Relaxed point defects in Li4GeSiO6 (Pmn21)

Each is one defect in a periodic cell, named by the atoms that it adds and removes. Nearby atoms may have rearranged, and its site needn't be the most stable one. Unless it was free, the lattice is the bulk crystal's, which may come from another functional.

One Ge vacancy (Ge7Li32O48Si8, net moment 2 μB), relaxed in r2SCAN:
95
Lattice="0 -10.8042 0 9.4675 5.4021 0 0 -16.2063 9.5239" pbc="T T T"
Ge 4.72 -5.004 0.022
Si 0 -2.273 -0.001
Li 3.073 -2.23 0.046
Ge 4.748 0.398 0.022
Li 6.395 3.172 0.046
Si 0 -7.737 0.092
Li 3.011 -7.655 0.053
Li 6.457 -2.253 0.053
O 0 -12.825 1.679
O 0 -7.593 1.681
O 4.777 -10.098 1.813
O 4.69 -4.696 1.813
O 1.489 -10.417 1.962
O 3.381 -7.806 1.964
O 6.091 -7.775 1.976
O 7.979 -5.014 1.962
O 0.604 -4.923 2.037
O 3.377 -2.373 1.976
O 6.087 -2.404 1.964
O 8.864 0.479 2.037
Li 1.645 -13.717 2.41
Li 3.098 -11.284 2.426
Ge 0 -11.131 2.38
Li 1.529 -8.485 2.441
Si 4.737 -8.515 2.409
Li 7.823 -8.315 2.41
Li 3.22 -6.025 2.432
Li 6.369 -5.882 2.426
Si 4.73 -3.113 2.409
Li 7.939 -3.083 2.441
Li 6.248 -0.623 2.432
O 4.731 -14.126 4.074
O 4.737 -8.724 4.074
O 0 -11.511 4.168
O 1.361 -13.829 4.277
O 6.221 -11.146 4.295
O 8.106 -8.427 4.277
O 3.246 -5.744 4.295
O 3.282 -11.177 4.365
O 1.35 -8.415 4.411
O 6.185 -5.775 4.365
O 8.117 -3.013 4.411
O 0 -16.84 4.609
Si 0 -13.109 4.719
Si 0 -18.438 4.833
Ge 4.716 -15.8 4.771
Li 1.54 -15.749 4.833
Li 3.062 -13.033 4.814
Li 6.456 -13.001 4.821
Ge 4.752 -10.398 4.771
Li 7.928 -10.346 4.833
Li 1.645 -10.247 4.828
Li 3.012 -7.598 4.821
Li 6.405 -7.631 4.814
Li 7.823 -4.845 4.828
O 0 -12.923 6.385
O 0 -18.418 6.577
O 4.728 -15.506 6.56
O 4.739 -10.104 6.56
O 3.375 -18.592 6.739
O 6.089 -18.6 6.729
O 3.378 -13.198 6.729
O 6.093 -13.189 6.739
O 1.476 -21.275 6.821
O 1.498 -15.854 6.793
O 7.991 -15.873 6.821
O 7.97 -10.452 6.793
Ge 0 -16.661 7.031
Ge 0 -22.101 7.142
Li 1.637 -19.363 7.147
Li 7.83 -13.961 7.147
Si 4.732 -19.325 7.158
Li 6.337 -16.767 7.172
Li 3.088 -16.74 7.221
Li 1.66 -14.024 7.208
Si 4.735 -13.922 7.158
Li 3.13 -11.365 7.172
Li 6.38 -11.337 7.221
Li 7.807 -8.622 7.208
O 4.72 -19.551 8.828
O 4.747 -14.149 8.828
O 0 -22.346 8.924
O 0 -16.943 8.893
O 1.359 -24.625 9.055
O 6.176 -21.998 9.138
Li 1.592 -21.125 9.057
O 8.109 -19.223 9.055
O 3.292 -16.596 9.138
Li 7.875 -15.723 9.057
O 3.236 -21.985 9.173
O 1.361 -19.265 9.18
O 6.231 -16.583 9.173
O 8.107 -13.863 9.18
Li 7.859 -21.077 9.498
Li 1.608 -15.675 9.498
